Orthorhombic NbZrTi2As2 from first principles

This crystal was built from HfZrTi2As2 (I4mm; itself a constructed crystal) by rearranging the Zr and Hf atoms into a pattern of space group Cmcm, then replacing Hf by Nb.

Method
Structure relaxed by r2SCAN in our DFT code. Relaxed separately: the hybrid HSE06 (our DFT code) and PBEsol (our DFT code).

Computing times, on virtual CPUs of a shared AMD EPYC server
Method | k-points | One run
r2SCAN (our DFT code) | 6×6×6 | 1.8 min on 1 CPU
PBEsol (our DFT code) | 6×6×6 | 67 s on 1 CPU
OFR2 (VASP) | 6×6×6 | not given
HSE06 (our DFT code) | 6×6×6 | 95 s on 8 CPUs
One run is the wall time to compute the 12-atom cell from scratch, at fixed geometry with those k-points, plus any analysis of its bands, orbitals and charges, which differs between methods.

HSE06 tends to make a metal's bands too wide and its moments too large, so a GGA is often nearer to measurement. The density of states is a broadened average over interpolated bands, and can be 20% or more from the value at the Fermi level itself.

Structure
The crystal is orthorhombic (Cmcm). Its primitive cell in POSCAR format:
NbZrTi2As2
1.0
3.7536 3.7536 0
3.7577 -3.7577 0
-1.8768 -1.8768 -7.2187
Ti As Zr Nb
4 4 2 2
Direct
0.5714 0.25 0.6427
0.0714 0.75 0.6427
0.0714 0.25 0.6427
0.5714 0.75 0.6427
0.9544 0.5 0.9087
0.4525 0 0.905
0.6902 0.5 0.3804
0.1883 0 0.3767
0.6422 0 0.2844
0.5005 0.5 0.001
0.1455 0.5 0.2911
0.9972 0 0.9943

Properties
Formation energy (eV/atom): r2SCAN gives −0.912, HSE06 gives −0.952, PBEsol gives −0.877
Volume per atom (Å³): r2SCAN gives 16.97, HSE06 gives 16.75, PBEsol gives 16.51
Bulk modulus (GPa): r2SCAN gives 157, PBEsol gives 161
Density of states within 0.4 eV of E_F (states/eV per atom): r2SCAN gives 0.64, HSE06 gives 0.47, PBEsol gives 0.69
Shear modulus (GPa): r2SCAN gives 73, PBEsol gives 74
Debye temperature from elasticity (K): r2SCAN gives 417, PBEsol gives 417

It has no band gap in r2SCAN, and the states at the Fermi level are mainly Ti d and Nb d. It has none in HSE06 either.

Stability
At 0 K, PBEsol finds no imaginary vibration at the zone centre.